Relaxed surfaces of Zr2VReW2O16 (P-1)

Miller indices refer to the conventional cell with roughly a = 13.9 Å, b = 6.9 Å, c = 7.4 Å, alpha = 116.5°, beta = 116.1°, gamma = 68.2°. A slab's termination, or an adsorbate's site, needn't be the most stable one. Unless it was free, the lattice is the bulk crystal's, which may come from another functional.

A (001) slab (64 O, 4 Re, 4 V, 8 W and 8 Zr atoms), relaxed in r2SCAN+rVV10:
88
Lattice="6.891 0 0 1.5759 12.8741 0 0 0 26.798" pbc="T T F"
O 6.586 9.984 7.308
O 5.232 1.904 7.615
O 2.561 3.217 7.568
O 2.796 8.581 7.67
O 1.55 12.221 8.095
O 3.986 5.765 8.252
O 1.285 6.353 8.267
O 4.088 10.937 8.272
O 6.679 4.033 8.497
Zr 4.29 3.703 8.625
V 1.246 3.234 8.734
W 2.755 7.063 8.706
Re 5.725 10.339 8.729
O 5.947 12.395 8.722
W 5.786 0.656 8.79
Zr 2.228 10.359 8.789
O 0.668 1.683 9.114
O 5.181 8.829 9.322
O 7.209 10.485 9.832
O 2.512 3.819 9.911
O 4.78 2.142 9.958
O 2.174 8.579 9.952
O 2.875 6.488 10.628
O 5.89 0.223 10.733
O 4.865 4.688 10.709
O 2.61 11.133 10.686
O 2.624 0.405 11.361
O 5.311 10.971 11.439
O 0.649 4.652 11.465
O 6.182 6.959 11.479
W 4.857 1.674 11.826
Zr 2.763 4.688 11.831
W 2.258 8.039 11.817
V 3.852 11.79 11.83
Re 6.001 5.348 11.938
Zr 7.375 11.258 11.866
O 7.828 9.205 12.131
O 3.431 2.712 12.155
O 6.066 2.743 12.404
O 3.644 8.848 12.357
O 1.99 6.535 12.906
O 5.009 0.184 12.971
O 4.39 5.327 13.026
O 2.179 11.83 13.029
O 2.133 4.176 13.827
O 6.539 5.404 13.769
O 4.327 11.907 13.772
O 6.728 10.699 13.892
O 1.076 1.618 14.394
O 5.073 8.387 14.441
O 3.711 1.649 14.643
O 7.781 8.029 14.667
Zr 1.343 5.977 14.932
Re 2.717 11.886 14.86
W 2.285 2.686 14.972
V 4.865 5.445 14.968
W 6.46 9.196 14.981
Zr 5.954 12.547 14.968
O 2.536 10.276 15.319
O 8.069 12.582 15.333
O 4.518 3.955 15.437
O 3.407 6.264 15.359
O 1.252 4.138 16.065
O 6.108 6.101 16.112
O 3.853 12.546 16.089
O 5.843 10.747 16.17
O 2.362 2.219 16.84
O 6.543 8.656 16.846
O 4.63 0.542 16.887
O 1.509 6.75 16.966
O 3.537 8.406 17.476
O 6.473 2.678 17.684
W 1.356 3.705 18.008
Zr 6.489 6.875 18.009
V 5.896 1.126 18.064
O 2.771 4.839 18.076
Re 2.993 6.895 18.069
W 5.963 10.172 18.092
Zr 2.852 0.657 18.173
O 0.463 0.328 18.301
O 4.63 6.297 18.526
O 7.433 10.881 18.531
O 4.732 11.469 18.546
O 7.168 5.013 18.703
O 5.922 8.653 19.128
O 4.581 1.143 19.23
O 1.909 2.457 19.183
O 2.132 7.25 19.491

A (01-1) slab (64 O, 4 Re, 4 V, 8 W and 8 Zr atoms), relaxed in r2SCAN+rVV10:
88
Lattice="7.543 0 0 -1.2049 13.8759 0 0 0 25.5233" pbc="T T F"
O 1.761 10.533 7.521
O 2.524 3.464 7.707
O 5.687 9.347 7.75
O 1.673 13.102 7.821
O 6.524 2.493 7.905
O 2.315 6.108 8.001
O 5.218 13.31 8.082
O 5.957 6.277 8.152
V 1.681 11.712 8.604
Zr 5.276 11.226 8.724
Re 2.411 4.677 8.881
W 5.892 7.95 8.942
W 6.481 0.997 9.009
Zr 6.177 4.315 8.969
O -0.266 11.512 9.279
O 0.628 4.419 9.4
O 3.458 11.63 9.422
O 4.171 4.72 9.465
O -0.108 8.024 9.627
O 0.441 0.852 9.794
O 2.315 9.059 10.09
O 5.167 9.565 10.096
O 2.94 2.41 10.196
O 5.744 2.625 10.167
O 5.14 0.383 10.285
O 4.635 7.286 10.284
O 5.501 12.166 10.73
O 1.462 12.299 10.651
O 2.284 5.322 10.811
O 6.303 5.215 10.874
W 3.651 8.944 11.117
W 4.253 2.031 11.233
Re -0.273 12.096 11.176
V 0.499 5.277 11.493
Zr 3.413 12.522 11.479
Zr 4.22 5.622 11.627
O 3.627 10.506 12.014
O 3.585 0.507 12.131
O 4.311 3.603 12.127
O -0.196 10.747 12.186
O 3.277 7.533 12.29
O -0.226 13.46 12.273
O 0.648 6.685 12.383
O 0.624 4.123 12.619
O 5.901 1.723 12.904
O 4.672 13.037 13.14
O 2.042 12.188 13.234
O 5.546 6.261 13.25
O 5.515 8.975 13.337
O 2.214 2.243 13.396
O 2.94 5.338 13.392
O 1.692 9.216 13.51
Zr 2.304 0.224 13.896
V 6.025 0.569 14.03
Zr 1.907 7.2 14.044
W 2.271 3.815 14.29
Re 5.593 7.625 14.347
W 1.669 10.778 14.406
O 0.221 0.63 14.649
O 4.241 0.524 14.712
O -0.181 7.556 14.793
O 3.858 7.422 14.872
O 1.385 5.462 15.238
O 0.685 12.435 15.239
O 3.585 3.435 15.328
O 0.78 3.221 15.356
O 0.152 10.157 15.427
O 3.005 10.662 15.433
O 6.083 4.994 15.729
O 5.428 11.698 15.896
O 2.353 1.126 16.059
O 5.897 1.426 16.123
O 1.862 8.091 16.101
O 5.586 8.209 16.245
W 0.043 4.849 16.514
Re 4.114 1.169 16.643
Zr 0.348 1.531 16.555
W -0.572 11.772 16.582
Zr 0.044 8.495 16.799
V 3.639 8.01 16.919
O 0.102 6.411 17.442
O -0.637 13.445 17.371
O 3.005 13.613 17.522
O 0 3.352 17.618
O 3.647 6.62 17.702
O 4.001 2.382 17.816
O -0.367 10.375 17.774
O 3.558 9.189 18.002

A (01-1) slab (64 O, 4 Re, 4 V, 8 W and 8 Zr atoms), relaxed in r2SCAN+rVV10:
88
Lattice="7.543 0 0 -1.2049 13.8759 0 0 0 26.0277" pbc="T T F"
O 6.221 5.719 7.696
O 5.555 13.01 7.82
O 1.226 4.504 7.878
O 2.619 9.442 7.887
O 5.582 9.245 7.95
O 0.387 11.65 8.123
O 6.546 2.527 8.464
O 3.468 2.389 8.552
W 0.134 5.783 8.563
O 0.545 7.582 8.687
Re 4.039 8.94 8.737
W -0.739 12.85 8.947
O 1.095 0.722 8.992
Zr 0.128 9.697 9.021
Zr 0.86 2.737 9.135
O 3.914 7.288 9.087
V 4.934 2.406 9.303
O 6.281 11.107 9.751
O -0.074 4.758 10.059
O 4.054 9.816 10.249
O 4.968 3.804 10.284
O 1.41 10.277 10.416
O 5.061 1.115 10.46
O 1.149 12.845 10.576
O 6.681 8.83 10.71
O 5.67 13.24 10.734
O 2.224 3.44 10.758
O -0.191 2.352 11.073
O 2.315 6.058 11.097
O 5.936 6.298 11.369
Zr 5.241 11.179 11.484
V 1.52 11.612 11.524
Zr 6.238 4.281 11.787
W 6.507 0.906 11.862
Re 2.446 4.647 12.007
O 3.288 11.746 12.015
W 6.127 7.89 12.159
O -0.274 11.303 12.214
O 4.196 4.722 12.544
O 0.683 4.426 12.623
O 5.081 9.49 12.728
O 2.154 9.113 12.813
O 0.286 0.341 12.874
O 5.719 2.56 12.924
O 5.086 0.363 13.104
O 2.976 2.581 13.153
O -0.097 7.686 13.214
O 4.519 7.309 13.3
O 1.375 12.372 13.404
O 5.404 12.076 13.484
O 2.331 5.496 13.814
W 3.473 8.909 13.869
O 6.312 5.053 14.013
Re -0.388 12.151 14.021
W 4.298 2.017 14.165
Zr 3.362 12.518 14.241
V 0.537 5.187 14.503
Zr 4.359 5.62 14.544
O 3.664 10.5 14.658
O -0.258 10.741 14.93
O 3.453 0.571 14.954
O 3.931 3.558 15.294
O 2.919 7.968 15.318
O -0.167 13.359 15.269
O 0.909 3.953 15.451
O 5.744 1.808 15.567
O 0.648 6.522 15.612
O 4.633 12.995 15.744
O 5.546 6.983 15.779
O 2.131 12.041 15.968
O 3.32 5.692 16.277
V 5.871 0.517 16.724
Zr 2.402 0.186 16.893
O 5.686 9.511 16.941
O 2.167 2.201 17.036
Zr 1.929 7.101 17.007
W 2.797 3.949 17.081
Re 5.561 7.859 17.29
O 1.512 9.217 17.341
O 7.337 0.534 17.476
W 1.924 11.016 17.465
O 4.259 0.395 17.564
O 1.67 5.149 17.905
O -0.561 7.356 18.141
O 4.018 7.554 18.078
O 4.046 3.789 18.208
O 0.831 12.295 18.15
O 3.379 11.079 18.331

A (100) slab (32 O, 2 Re, 2 V, 4 W and 4 Zr atoms), relaxed in r2SCAN+rVV10 with the first 20 atoms held:
44
Lattice="6.891 0 0 -3.3201 6.6441 0 0 0 27.2141" pbc="T T F"
Re 4.482 2.069 11.34
O 3.292 0.717 11.531
Zr -0.208 5.109 11.557
O 2.837 3.061 11.671
Zr 1.212 1.69 11.836
O -2.29 6.179 11.823
O 5.997 1.373 11.882
O 4.988 3.802 11.862
V 3.273 4.965 12.075
O 0.592 3.489 12.936
O 2.818 5.049 13.624
O -0.107 5.693 13.622
O 1.743 1.322 13.82
O 4.374 1.587 13.885
W 3.168 0.679 14.709
W 0.822 4.16 14.674
O -0.384 3.252 15.497
O 2.247 3.517 15.562
O 0.777 5.79 15.761
O -2.148 6.434 15.758
O 0.915 1.004 7.437
O -0.702 3.54 7.72
O 2.001 3.554 8.009
W 0.601 2.75 8.519
W -2.023 6.341 8.708
O 3.608 5.266 9.08
O -0.515 5.767 9.482
O 4.674 2.101 9.668
O 1.002 1.105 9.838
O 0.381 3.345 10.349
O 1.852 5.464 11.298
O 3.435 1.396 16.4
V -2.624 6.534 17.311
O 5.933 1.052 17.566
O 1.167 1.818 17.641
Zr 2.846 3.12 17.562
O 4.987 3.514 17.589
O 3.038 5.286 17.748
Zr 0.776 6.624 17.818
O 0.799 4.159 18.11
Re -0.415 2.795 18.152
O -1.212 6.092 18.167
O 3.586 1.629 18.79
O -0.614 2.595 19.808

A (001) slab (96 O, 6 Re, 6 V, 12 W and 12 Zr atoms), relaxed in r2SCAN+rVV10 with the first 54 atoms held:
132
Lattice="6.891 0 0 1.5759 12.8741 0 0 0 33.0743" pbc="T T F"
O 3.545 8.83 12.418
O 1.922 6.517 12.843
O 4.974 0.171 12.965
O 4.413 5.244 13.014
O 2.154 11.929 13.022
O 2.168 4.189 13.833
O 6.564 5.306 13.776
O 4.305 11.991 13.784
O 6.796 10.718 13.955
O 5.173 8.404 14.38
O 1.192 1.692 14.45
O 3.823 1.718 14.722
O 7.877 8.085 14.722
Re 2.66 12.004 14.83
V 4.849 5.486 14.945
Zr 1.368 6.023 14.911
W 2.398 2.768 15.037
W 6.514 9.211 15.021
Zr 5.93 12.597 15.026
O 3.421 6.383 15.146
O 2.458 10.404 15.321
O 8.036 12.745 15.31
O 4.394 4.051 15.533
O 6.177 6.123 16.009
O 3.849 12.628 16.045
O 1.469 4.265 16.14
O 5.809 10.752 16.16
O 2.353 2.276 16.934
O 6.48 8.663 16.915
O 1.548 6.787 17.03
O 4.536 0.418 17.065
O 6.319 2.49 17.541
O 4.253 6.67 17.765
O 2.94 9.01 17.753
O 0.401 0.158 17.928
W 1.424 3.773 18.037
Zr 6.359 6.818 18.049
V 5.864 1.054 18.13
W 5.774 10.204 18.053
Zr 2.454 0.518 18.163
Re 2.738 7.41 18.244
O 6.89 4.823 18.353
O 4.412 11.33 18.352
O 2.629 4.849 18.624
O 7.116 11.01 18.694
O 5.493 8.697 19.119
O 1.654 2.351 19.241
O 4.149 1.235 19.298
O 1.093 7.424 19.291
O 6.3 1.297 20.06
O 5.739 6.369 20.109
O 3.244 7.486 20.052
O 1.9 0.024 20.231
O 1.853 10.585 20.656
O 6.601 9.965 7.298
O 5.246 1.896 7.61
O 2.568 3.199 7.558
O 2.815 8.583 7.677
O 1.562 12.211 8.105
O 3.998 5.758 8.24
O 1.3 6.348 8.248
O 4.093 10.932 8.271
O 6.694 4.023 8.483
Zr 4.301 3.697 8.616
V 1.257 3.221 8.726
W 2.768 7.055 8.7
Re 5.735 10.331 8.713
O 5.954 12.386 8.696
W 5.79 0.65 8.788
Zr 2.238 10.359 8.799
O 0.671 1.673 9.117
O 5.187 8.826 9.32
O 7.195 10.494 9.836
O 4.777 2.125 9.949
O 2.533 3.813 9.891
O 2.146 8.574 9.942
O 2.883 6.488 10.615
O 5.875 0.204 10.732
O 4.874 4.652 10.701
O 2.61 11.112 10.714
O 2.66 0.384 11.299
O 0.67 4.546 11.452
O 6.234 6.871 11.495
O 5.297 10.938 11.507
W 4.828 1.654 11.818
Zr 2.776 4.677 11.812
W 2.189 8.035 11.797
V 3.855 11.801 11.84
Re 6.035 5.258 11.944
Zr 7.352 11.255 11.882
O 3.396 2.679 12.149
O 7.751 9.195 12.121
O 6.029 2.729 12.412
O 4.684 3.812 20.662
O 7.316 3.862 20.925
O 4.538 10.219 20.954
Re 4.678 1.283 21.13
V 1.543 7.614 21.235
Zr 4.937 8.16 21.192
Zr 1.046 1.863 21.262
W 5.885 4.887 21.256
W 3.209 11.379 21.277
O 3.152 1.995 21.623
O 6.992 8.476 21.567
O 6.055 12.544 21.579
O 1.162 6.157 21.775
O 4.838 6.337 22.342
O 5.838 1.889 22.373
O 2.788 8.302 22.36
O 0.939 0.053 22.459
O 5.936 4.416 23.126
O 3.251 10.841 23.133
O 1.289 2.727 23.183
O 5.094 8.921 23.238
O 7.102 10.589 23.754
O 3.15 4.868 23.957
V 2.564 3.32 24.349
W 4.923 5.891 24.286
Zr 3.159 9.055 24.275
O 6.335 7.028 24.378
Re 6.554 9.084 24.361
W 2.629 12.36 24.375
Zr 6.412 2.844 24.459
O 4.018 2.518 24.591
O 2.522 0.192 24.826
O 6.715 0.782 24.835
O 1.305 8.483 24.803
O 3.836 7.204 24.97
O 2.583 10.832 25.397
O 1.254 3.342 25.516
O 5.467 4.645 25.465
O 5.688 9.449 25.776
